Relaxed structures from a DFT study of Al on W's site in free-standing monolayer 2H-WSe2

They can include metastable forms and reference structures, such as a clean host or a free molecule. Learned potentials proposed many of the starting structures, and made any amorphous part.

A slab (AlSe72W35, charge -1), relaxed in HSE06:
108
Lattice="19.7233 0 0 -9.8616 17.0809 0 0 0 19" pbc="T T F"
Se 6.574 1.894 7.839
Se 9.862 1.895 7.837
Se 13.149 1.894 7.84
Se 4.928 4.745 7.84
Se 8.217 4.741 7.841
Se 11.507 4.741 7.841
Se 14.796 4.745 7.84
Se -1.648 4.806 7.81
Se 1.649 4.806 7.809
Se -3.291 7.607 7.837
Se 0 7.614 7.841
Se 3.292 7.607 7.837
Se 6.574 7.587 7.838
Se 9.862 7.585 7.838
Se 13.15 7.587 7.838
Se -4.926 10.434 7.834
Se -1.641 10.444 7.835
Se 1.642 10.444 7.835
Se 4.926 10.434 7.834
Se 8.212 10.426 7.842
Se 11.511 10.426 7.842
Se -6.563 13.266 7.833
Se -3.281 13.277 7.841
Se 0 13.283 7.835
Se 3.281 13.277 7.841
Se 6.563 13.266 7.833
Se 9.862 13.252 7.825
Se -4.887 16.109 7.811
Se -1.635 16.127 7.839
Se 1.636 16.127 7.839
Se 4.888 16.109 7.812
Se 3.27 1.886 7.866
Se 16.454 1.886 7.866
Se 0.001 1.96 7.889
Se -8.182 16.11 7.873
Se 8.184 16.11 7.874
W 9.862 0 9.5
W 4.935 2.848 9.5
W 8.22 2.84 9.5
W 11.504 2.841 9.5
W 14.789 2.848 9.5
W -1.667 2.975 9.501
W 1.668 2.976 9.5
W -3.284 5.716 9.5
W 0.001 5.718 9.5
W 3.285 5.716 9.5
W 6.571 5.692 9.5
W 9.862 5.689 9.5
W 13.153 5.693 9.5
W -4.932 8.544 9.5
W 4.933 8.544 9.5
W 8.217 8.528 9.5
W 11.507 8.528 9.5
W -1.647 8.555 9.5
W 1.647 8.555 9.5
W -6.556 11.376 9.5
W -3.284 11.379 9.5
W 0 11.391 9.5
W 3.285 11.379 9.5
W 6.556 11.376 9.5
W 9.862 11.371 9.5
W 8.221 14.145 9.5
W 11.503 14.146 9.5
W -4.919 14.233 9.5
W -1.636 14.228 9.5
W 1.637 14.228 9.5
W 4.919 14.232 9.5
W -6.476 17.03 9.5
W 6.477 17.031 9.5
Al 9.864 17.02 9.499
W -3.278 17.07 9.5
W 3.278 17.07 9.5
Se 3.27 1.886 11.134
Se 16.454 1.886 11.135
Se 0.001 1.961 11.112
Se -8.183 16.111 11.126
Se 8.185 16.111 11.125
Se 6.574 1.894 11.161
Se 9.862 1.896 11.163
Se 13.149 1.894 11.161
Se 4.928 4.745 11.16
Se 8.217 4.741 11.159
Se 11.507 4.741 11.159
Se 14.796 4.746 11.16
Se -1.648 4.807 11.191
Se 1.649 4.807 11.191
Se -3.291 7.607 11.163
Se 0 7.615 11.159
Se 3.292 7.607 11.163
Se 6.573 7.587 11.162
Se 9.862 7.585 11.162
Se 13.15 7.587 11.162
Se -4.926 10.434 11.166
Se -1.641 10.444 11.165
Se 1.642 10.444 11.165
Se 4.926 10.434 11.166
Se 8.212 10.425 11.158
Se 11.511 10.426 11.158
Se -6.563 13.266 11.167
Se -3.281 13.277 11.159
Se 0 13.283 11.166
Se 3.281 13.276 11.159
Se 6.563 13.266 11.167
Se 9.862 13.252 11.175
Se -4.887 16.109 11.189
Se -1.635 16.127 11.161
Se 1.635 16.127 11.161
Se 4.888 16.109 11.189

A slab (AlSe72W35, charge -2, net moment 1 μB), relaxed in r2SCAN+rVV10:
108
Lattice="19.7951 0 0 -9.8975 17.143 0 0 0 19" pbc="T T F"
Se 3.316 1.913 7.831
Se 6.606 1.902 7.839
Se 9.904 1.901 7.834
Se 13.207 1.896 7.837
Se -1.647 4.821 7.801
Se 1.659 4.796 7.821
Se 4.951 4.77 7.838
Se 8.252 4.76 7.836
Se 11.556 4.757 7.839
Se 14.858 4.756 7.837
Se -3.299 7.632 7.836
Se 0.004 7.636 7.837
Se 3.3 7.63 7.83
Se 6.599 7.618 7.836
Se 9.901 7.616 7.836
Se 13.203 7.615 7.834
Se -4.944 10.476 7.832
Se -1.649 10.481 7.831
Se 1.644 10.479 7.832
Se 4.939 10.468 7.83
Se 8.242 10.47 7.839
Se 11.553 10.47 7.84
Se -6.585 13.321 7.82
Se -3.297 13.332 7.839
Se -0.004 13.33 7.831
Se 3.286 13.32 7.838
Se 6.572 13.307 7.822
Se 9.898 13.314 7.833
Se -4.931 16.184 7.82
Se -1.647 16.186 7.832
Se 1.638 16.183 7.837
Se 4.898 16.158 7.802
Se 0.007 1.948 7.885
Se 16.535 1.881 7.873
Se -8.237 16.183 7.869
Se 8.211 16.16 7.882
W 3.377 0.023 9.499
W 11.555 2.847 9.499
W 1.72 2.929 9.499
W 4.955 2.862 9.498
W 8.259 2.855 9.499
W 14.854 2.852 9.5
W -1.64 2.991 9.5
W -3.288 5.73 9.499
W -0.002 5.734 9.499
W 3.295 5.741 9.499
W 6.604 5.716 9.499
W 9.902 5.711 9.499
W 13.209 5.712 9.499
W -4.948 8.576 9.499
W -1.647 8.586 9.499
W 1.655 8.583 9.499
W 4.945 8.573 9.499
W 8.248 8.565 9.499
W 11.554 8.562 9.499
W -6.58 11.429 9.499
W -3.295 11.423 9.499
W -0.004 11.43 9.499
W 3.291 11.417 9.5
W 6.572 11.418 9.5
W 9.896 11.42 9.5
W 8.22 14.189 9.5
W 11.567 14.205 9.499
W -4.949 14.285 9.499
W -1.643 14.284 9.499
W 1.638 14.276 9.5
W 4.93 14.277 9.5
Al -9.859 17.119 9.498
W -3.29 17.126 9.499
W -0.004 17.139 9.499
W 3.291 17.125 9.5
W 6.488 17.067 9.5
Se 0.008 1.95 11.115
Se 16.535 1.881 11.127
Se -8.236 16.183 11.129
Se 8.212 16.161 11.117
Se 3.316 1.913 11.166
Se 6.606 1.902 11.158
Se 9.903 1.901 11.164
Se 13.207 1.897 11.163
Se -1.647 4.822 11.198
Se 1.659 4.796 11.177
Se 4.951 4.77 11.159
Se 8.252 4.76 11.162
Se 11.555 4.757 11.159
Se 14.858 4.757 11.162
Se -3.299 7.632 11.163
Se 0.005 7.636 11.162
Se 3.3 7.63 11.168
Se 6.599 7.618 11.162
Se 9.901 7.616 11.162
Se 13.203 7.615 11.164
Se -4.944 10.476 11.166
Se -1.649 10.481 11.168
Se 1.643 10.479 11.167
Se 4.939 10.468 11.169
Se 8.242 10.469 11.16
Se 11.554 10.47 11.159
Se -6.584 13.321 11.178
Se -3.297 13.332 11.159
Se -0.005 13.33 11.168
Se 3.285 13.32 11.162
Se 6.572 13.307 11.179
Se 9.898 13.314 11.167
Se -4.932 16.185 11.177
Se -1.647 16.186 11.166
Se 1.638 16.183 11.163
Se 4.898 16.158 11.199

A slab (AlSe72W35, charge -2, net moment 1 μB), relaxed in HSE06:
108
Lattice="19.7233 0 0 -9.8616 17.0809 0 0 0 19" pbc="T T F"
Se 3.306 1.908 7.835
Se 6.583 1.896 7.843
Se 9.867 1.895 7.838
Se 13.157 1.89 7.841
Se 8.222 4.743 7.84
Se 11.513 4.74 7.843
Se 14.803 4.741 7.841
Se -1.643 4.806 7.805
Se 1.653 4.78 7.827
Se 4.933 4.755 7.842
Se -3.288 7.606 7.84
Se 0.004 7.61 7.84
Se 3.288 7.604 7.834
Se 6.574 7.591 7.84
Se 9.865 7.588 7.84
Se 13.154 7.588 7.838
Se -4.927 10.439 7.836
Se -1.644 10.444 7.835
Se 1.637 10.442 7.836
Se 4.92 10.431 7.834
Se 8.21 10.431 7.842
Se 11.511 10.432 7.844
Se -6.563 13.273 7.826
Se -3.288 13.285 7.843
Se -0.006 13.283 7.835
Se 3.273 13.273 7.841
Se 6.549 13.259 7.827
Se 9.862 13.263 7.836
Se -4.915 16.128 7.825
Se -1.642 16.128 7.836
Se 1.63 16.125 7.84
Se 4.878 16.1 7.806
Se 0.007 1.948 7.887
Se 16.473 1.876 7.877
Se -8.206 16.125 7.872
Se 8.177 16.1 7.887
W 3.365 0.027 9.499
W 8.229 2.846 9.5
W 11.511 2.838 9.5
W 14.797 2.844 9.5
W 1.717 2.917 9.5
W 4.939 2.854 9.499
W -1.636 2.982 9.5
W -3.279 5.712 9.5
W -0.004 5.716 9.5
W 3.284 5.722 9.499
W 6.58 5.697 9.499
W 9.865 5.691 9.5
W 13.159 5.692 9.5
W -4.931 8.546 9.5
W 4.927 8.543 9.5
W 8.218 8.534 9.5
W 11.511 8.531 9.5
W -1.643 8.555 9.5
W 1.648 8.553 9.5
W -6.557 11.387 9.5
W -3.284 11.383 9.5
W -0.005 11.39 9.5
W 3.279 11.377 9.5
W 6.548 11.375 9.5
W 9.859 11.376 9.5
W 8.194 14.136 9.5
W -4.932 14.235 9.5
W -1.639 14.233 9.5
W 1.631 14.225 9.5
W 4.909 14.226 9.5
W 11.52 14.153 9.5
W 6.461 17.007 9.5
Al -9.823 17.058 9.5
W -3.278 17.065 9.5
W -0.005 17.078 9.5
W 3.275 17.064 9.5
Se 0.007 1.949 11.113
Se 16.473 1.877 11.123
Se -8.205 16.125 11.127
Se 8.178 16.1 11.113
Se 3.307 1.908 11.164
Se 6.583 1.896 11.155
Se 9.867 1.895 11.161
Se 13.157 1.891 11.159
Se 8.222 4.743 11.159
Se 11.512 4.74 11.156
Se 14.803 4.741 11.159
Se -1.643 4.807 11.194
Se 1.653 4.78 11.172
Se 4.933 4.755 11.157
Se -3.288 7.606 11.16
Se 0.004 7.61 11.159
Se 3.288 7.604 11.165
Se 6.574 7.591 11.159
Se 9.864 7.588 11.16
Se 13.154 7.588 11.161
Se -4.927 10.439 11.163
Se -1.644 10.444 11.164
Se 1.637 10.442 11.163
Se 4.92 10.431 11.166
Se 8.21 10.431 11.157
Se 11.511 10.431 11.156
Se -6.563 13.273 11.174
Se -3.288 13.285 11.156
Se -0.006 13.282 11.165
Se 3.273 13.272 11.159
Se 6.549 13.259 11.173
Se 9.863 13.263 11.164
Se -4.915 16.128 11.174
Se -1.642 16.128 11.164
Se 1.63 16.125 11.16
Se 4.877 16.1 11.195

A slab (AlSe72W35, charge +1, net moment 2 μB), relaxed in rev-vdW-DF2:
108
Lattice="19.8263 0 0 -9.9132 17.1701 0 0 0 19" pbc="T T F"
Se 3.305 1.911 7.825
Se 6.618 1.909 7.817
Se 9.915 1.909 7.812
Se 13.219 1.908 7.818
Se 16.551 1.891 7.844
Se -1.658 4.832 7.781
Se 1.662 4.818 7.794
Se 4.962 4.774 7.819
Se 8.264 4.77 7.818
Se 11.567 4.768 7.82
Se 14.871 4.768 7.818
Se -3.309 7.641 7.82
Se 0.002 7.647 7.823
Se 3.311 7.641 7.816
Se 6.613 7.629 7.813
Se 9.915 7.628 7.818
Se 13.217 7.629 7.812
Se -4.952 10.487 7.816
Se -1.65 10.496 7.812
Se 1.649 10.494 7.813
Se 4.951 10.482 7.815
Se 8.26 10.486 7.819
Se 11.569 10.485 7.817
Se -6.579 13.328 7.797
Se -3.296 13.349 7.821
Se 3.292 13.345 7.822
Se 6.571 13.322 7.793
Se -0.002 13.351 7.812
Se 9.911 13.353 7.824
Se -4.919 16.204 7.798
Se -1.645 16.215 7.816
Se 1.641 16.215 7.819
Se 4.899 16.19 7.781
Se -0.002 1.975 7.858
Se -8.233 16.2 7.859
Se 8.2 16.184 7.857
W 9.911 0.007 9.5
Al 19.816 0.006 9.495
W 4.967 2.863 9.5
W 8.269 2.86 9.5
W 11.564 2.855 9.5
W 14.872 2.86 9.5
W -1.669 3 9.501
W 1.705 2.965 9.5
W -3.301 5.73 9.5
W -0.003 5.73 9.5
W 3.306 5.738 9.5
W 6.612 5.728 9.5
W 9.915 5.722 9.5
W 13.223 5.727 9.5
W -1.655 8.598 9.5
W 1.659 8.595 9.5
W 4.964 8.581 9.5
W 8.258 8.58 9.5
W 11.571 8.579 9.5
W 14.862 8.584 9.5
W -6.601 11.44 9.5
W -3.299 11.44 9.5
W 0 11.447 9.5
W 3.299 11.435 9.5
W 6.597 11.438 9.5
W 9.917 11.437 9.5
W -8.206 14.235 9.5
W 8.198 14.211 9.499
W -4.951 14.305 9.5
W -1.644 14.307 9.5
W 1.64 14.304 9.5
W 4.949 14.308 9.5
W 6.481 17.115 9.499
W -6.518 17.16 9.5
W -3.294 17.166 9.5
W 3.301 17.164 9.5
Se -0.002 1.974 11.14
Se -8.235 16.201 11.138
Se 8.203 16.185 11.139
Se 3.305 1.911 11.175
Se 6.618 1.908 11.183
Se 9.915 1.909 11.188
Se 13.219 1.907 11.182
Se 16.551 1.89 11.156
Se -1.658 4.832 11.219
Se 1.662 4.818 11.206
Se 4.962 4.774 11.181
Se 8.264 4.77 11.182
Se 11.567 4.768 11.18
Se 14.871 4.768 11.182
Se -3.309 7.641 11.181
Se 0.002 7.647 11.178
Se 3.311 7.641 11.185
Se 6.613 7.629 11.187
Se 9.915 7.628 11.182
Se 13.217 7.629 11.188
Se -4.952 10.487 11.184
Se -1.65 10.496 11.188
Se 1.65 10.495 11.187
Se 4.951 10.483 11.184
Se 8.26 10.486 11.181
Se 11.569 10.485 11.183
Se -6.579 13.328 11.202
Se -3.296 13.349 11.179
Se 3.292 13.345 11.177
Se 6.572 13.322 11.206
Se -0.002 13.351 11.188
Se 9.91 13.353 11.175
Se -4.919 16.204 11.202
Se -1.645 16.215 11.184
Se 1.641 16.215 11.18
Se 4.9 16.19 11.219

A slab (AlSe72W35, net moment 3 μB), relaxed in rev-vdW-DF2:
108
Lattice="19.8263 0 0 -9.9132 17.1701 0 0 0 19" pbc="T T F"
Se 3.298 1.904 7.83
Se 6.613 1.907 7.817
Se 9.914 1.909 7.814
Se 13.214 1.907 7.819
Se 16.528 1.903 7.833
Se -1.66 4.816 7.793
Se 1.659 4.816 7.792
Se 4.958 4.773 7.816
Se 8.262 4.77 7.818
Se 11.565 4.769 7.819
Se 14.868 4.772 7.819
Se -3.308 7.64 7.815
Se 0 7.645 7.82
Se 3.307 7.641 7.815
Se 6.61 7.631 7.814
Se 9.913 7.631 7.819
Se 13.216 7.631 7.814
Se -4.951 10.485 7.816
Se -1.649 10.495 7.813
Se 1.649 10.495 7.813
Se 4.95 10.486 7.816
Se 8.258 10.49 7.819
Se 11.567 10.49 7.819
Se -6.572 13.325 7.794
Se -3.293 13.348 7.821
Se 3.293 13.348 7.822
Se 6.572 13.325 7.796
Se 0 13.351 7.813
Se 9.913 13.361 7.833
Se -4.913 16.198 7.793
Se -1.642 16.214 7.816
Se 1.643 16.214 7.817
Se 4.913 16.199 7.796
Se 0 1.958 7.858
Se -8.217 16.189 7.859
Se 8.216 16.191 7.862
Al -0.001 0 9.498
W 9.913 0.004 9.499
W 4.962 2.865 9.498
W 8.265 2.86 9.498
W 11.562 2.86 9.499
W 14.864 2.865 9.5
W -1.686 2.963 9.5
W 1.686 2.963 9.498
W -3.304 5.738 9.499
W 0 5.734 9.498
W 3.303 5.737 9.497
W 6.609 5.727 9.498
W 9.913 5.723 9.498
W 13.217 5.728 9.499
W -1.656 8.595 9.498
W 1.655 8.595 9.498
W 4.959 8.583 9.498
W 8.257 8.583 9.499
W 11.569 8.583 9.499
W 14.866 8.583 9.498
W -6.596 11.441 9.499
W -3.298 11.439 9.498
W 0 11.447 9.499
W 3.298 11.439 9.5
W 6.595 11.44 9.501
W 9.913 11.439 9.501
W -8.19 14.228 9.5
W 8.19 14.228 9.502
W -4.948 14.303 9.499
W -1.642 14.307 9.499
W 1.642 14.306 9.5
W 4.947 14.303 9.502
W -6.504 17.148 9.499
W 6.503 17.149 9.502
W -3.293 17.162 9.498
W 3.292 17.162 9.501
Se 0 1.959 11.14
Se -8.215 16.19 11.14
Se 8.217 16.191 11.142
Se 3.299 1.905 11.166
Se 6.613 1.908 11.179
Se 9.913 1.909 11.183
Se 13.213 1.908 11.181
Se 16.528 1.905 11.169
Se -1.659 4.817 11.205
Se 1.66 4.816 11.203
Se 4.958 4.773 11.179
Se 8.261 4.77 11.178
Se 11.565 4.77 11.179
Se 14.868 4.774 11.181
Se -3.308 7.641 11.182
Se 0 7.645 11.176
Se 3.307 7.64 11.181
Se 6.609 7.63 11.183
Se 9.913 7.63 11.179
Se 13.216 7.631 11.183
Se -4.95 10.485 11.182
Se -1.649 10.495 11.184
Se 1.649 10.494 11.184
Se 4.949 10.484 11.183
Se 8.258 10.488 11.181
Se 11.568 10.489 11.181
Se -6.571 13.324 11.205
Se -3.292 13.347 11.177
Se 3.292 13.347 11.179
Se 6.571 13.324 11.207
Se -0.001 13.351 11.185
Se 9.913 13.36 11.17
Se -4.913 16.199 11.205
Se -1.643 16.215 11.182
Se 1.641 16.214 11.183
Se 4.911 16.199 11.208

A slab (AlSe72W35, charge -1, net moment 2 μB), relaxed in rev-vdW-DF2:
108
Lattice="19.8263 0 0 -9.9132 17.1701 0 0 0 19" pbc="T T F"
Se 3.281 1.895 7.844
Se 6.605 1.905 7.82
Se 9.913 1.906 7.817
Se 13.22 1.904 7.821
Se 16.544 1.895 7.845
Se -1.656 4.829 7.79
Se 1.657 4.83 7.789
Se 4.952 4.769 7.82
Se 8.259 4.766 7.822
Se 11.567 4.766 7.822
Se 14.875 4.769 7.821
Se -3.308 7.646 7.817
Se 3.308 7.646 7.817
Se 6.607 7.628 7.818
Se 9.913 7.625 7.819
Se 13.219 7.627 7.818
Se 0 7.654 7.821
Se -4.952 10.489 7.813
Se -1.65 10.499 7.815
Se 1.65 10.5 7.816
Se 4.952 10.489 7.814
Se 8.255 10.482 7.823
Se 11.57 10.482 7.823
Se -6.596 13.335 7.811
Se -3.299 13.347 7.822
Se 3.299 13.347 7.823
Se 6.596 13.335 7.813
Se 9.913 13.323 7.806
Se 0 13.354 7.814
Se -4.917 16.195 7.791
Se -1.646 16.213 7.819
Se 1.646 16.213 7.82
Se 4.918 16.195 7.794
Se 0.001 1.972 7.871
Se -8.23 16.192 7.855
Se 8.231 16.193 7.858
W 9.913 0.001 9.5
W 4.956 2.862 9.5
W 8.262 2.855 9.5
W 11.564 2.855 9.5
W 14.87 2.861 9.501
W -1.674 2.987 9.502
W 1.673 2.988 9.501
W -3.3 5.744 9.5
W 0.001 5.747 9.5
W 3.3 5.744 9.5
W 6.603 5.722 9.5
W 9.913 5.72 9.5
W 13.223 5.722 9.5
W -4.958 8.589 9.5
W -1.655 8.6 9.5
W 1.655 8.6 9.5
W 4.957 8.589 9.5
W 8.259 8.574 9.501
W 11.568 8.574 9.5
W -6.59 11.437 9.5
W -3.302 11.439 9.499
W 3.301 11.439 9.501
W 6.59 11.436 9.502
W 9.913 11.432 9.501
W 0 11.451 9.5
W 8.259 14.218 9.502
W 11.568 14.218 9.501
W -4.948 14.307 9.5
W -1.645 14.303 9.5
W 1.645 14.303 9.501
W 4.947 14.307 9.502
W -6.514 17.122 9.5
W 6.515 17.124 9.502
Al 9.914 17.114 9.501
W -3.3 17.159 9.5
W 3.299 17.16 9.501
Se 0.001 1.975 11.133
Se -8.229 16.193 11.146
Se 8.231 16.194 11.147
Se 3.282 1.895 11.156
Se 6.605 1.905 11.179
Se 9.913 1.906 11.183
Se 13.22 1.905 11.181
Se 16.544 1.896 11.159
Se -1.657 4.831 11.211
Se 1.657 4.831 11.211
Se 4.952 4.769 11.179
Se 8.259 4.765 11.178
Se 11.567 4.766 11.178
Se 14.874 4.77 11.18
Se -3.308 7.647 11.182
Se 3.307 7.646 11.182
Se 6.606 7.627 11.182
Se 9.913 7.625 11.181
Se 13.22 7.627 11.182
Se 0 7.655 11.179
Se -4.951 10.489 11.186
Se -1.65 10.499 11.184
Se 1.649 10.499 11.184
Se 4.951 10.489 11.187
Se 8.255 10.481 11.179
Se 11.571 10.481 11.178
Se -6.595 13.334 11.19
Se -3.298 13.347 11.177
Se 3.298 13.347 11.179
Se 6.596 13.334 11.191
Se 9.914 13.322 11.197
Se 0 13.353 11.186
Se -4.917 16.195 11.209
Se -1.646 16.213 11.18
Se 1.645 16.213 11.181
Se 4.917 16.196 11.21

A slab (AlSe72W35, charge -2, net moment 1 μB), relaxed in rev-vdW-DF2:
108
Lattice="19.8263 0 0 -9.9132 17.1701 0 0 0 19" pbc="T T F"
Se 3.318 1.916 7.816
Se 6.616 1.904 7.822
Se 9.918 1.904 7.818
Se 13.227 1.899 7.822
Se -1.65 4.828 7.781
Se 1.658 4.804 7.801
Se 4.957 4.777 7.822
Se 8.264 4.768 7.82
Se 11.573 4.765 7.823
Se 14.882 4.765 7.822
Se -3.304 7.644 7.82
Se 0.004 7.648 7.822
Se 3.305 7.642 7.814
Se 6.608 7.631 7.819
Se 9.916 7.63 7.821
Se 13.223 7.629 7.818
Se -4.951 10.493 7.816
Se -1.651 10.499 7.814
Se 1.646 10.496 7.815
Se 4.947 10.486 7.815
Se 8.255 10.489 7.824
Se 11.572 10.488 7.823
Se -6.594 13.342 7.802
Se 3.292 13.343 7.823
Se 6.581 13.332 7.802
Se 9.912 13.339 7.818
Se -3.303 13.354 7.823
Se -0.004 13.351 7.814
Se -4.939 16.21 7.802
Se -1.65 16.211 7.816
Se 1.641 16.209 7.82
Se 4.906 16.185 7.782
Se 16.558 1.887 7.858
Se 0.002 1.954 7.868
Se -8.254 16.211 7.86
Se 8.219 16.189 7.865
W 3.382 0.018 9.498
W 1.723 2.941 9.499
W 4.964 2.865 9.498
W 8.27 2.859 9.499
W 11.571 2.852 9.499
W 14.876 2.858 9.5
W -1.651 3 9.5
W -3.29 5.74 9.499
W -0.004 5.74 9.499
W 3.296 5.748 9.499
W 6.612 5.727 9.499
W 9.917 5.721 9.499
W 13.229 5.723 9.499
W -4.955 8.59 9.499
W -1.651 8.6 9.499
W 1.658 8.597 9.499
W 4.953 8.587 9.499
W 8.26 8.58 9.499
W 11.573 8.578 9.499
W -6.59 11.448 9.499
W -3.299 11.442 9.499
W -0.003 11.449 9.499
W 3.296 11.435 9.5
W 6.583 11.441 9.5
W 9.915 11.439 9.5
W 8.227 14.208 9.5
W 11.59 14.232 9.499
W -4.957 14.308 9.499
W -1.646 14.306 9.499
W 1.639 14.3 9.5
W 4.939 14.303 9.5
W 3.297 17.149 9.5
W 6.49 17.1 9.5
Al -9.901 17.161 9.498
W -3.296 17.153 9.499
W -0.004 17.167 9.499
Se 16.558 1.887 11.143
Se 0.003 1.956 11.132
Se -8.253 16.212 11.138
Se 8.221 16.19 11.134
Se 3.318 1.916 11.181
Se 6.616 1.905 11.175
Se 9.918 1.904 11.18
Se 13.227 1.9 11.178
Se -1.65 4.829 11.218
Se 1.658 4.804 11.197
Se 4.957 4.776 11.175
Se 8.264 4.768 11.177
Se 11.573 4.765 11.175
Se 14.882 4.766 11.178
Se -3.304 7.645 11.179
Se 0.004 7.648 11.177
Se 3.305 7.642 11.184
Se 6.608 7.631 11.179
Se 9.916 7.63 11.178
Se 13.223 7.629 11.18
Se -4.951 10.493 11.182
Se -1.651 10.498 11.184
Se 1.646 10.496 11.183
Se 4.947 10.486 11.185
Se 8.255 10.489 11.176
Se 11.572 10.488 11.176
Se -6.594 13.342 11.197
Se 3.291 13.342 11.177
Se 6.581 13.332 11.199
Se 9.913 13.339 11.182
Se -3.303 13.354 11.175
Se -0.005 13.351 11.185
Se -4.939 16.21 11.196
Se -1.65 16.211 11.182
Se 1.64 16.209 11.179
Se 4.906 16.185 11.219
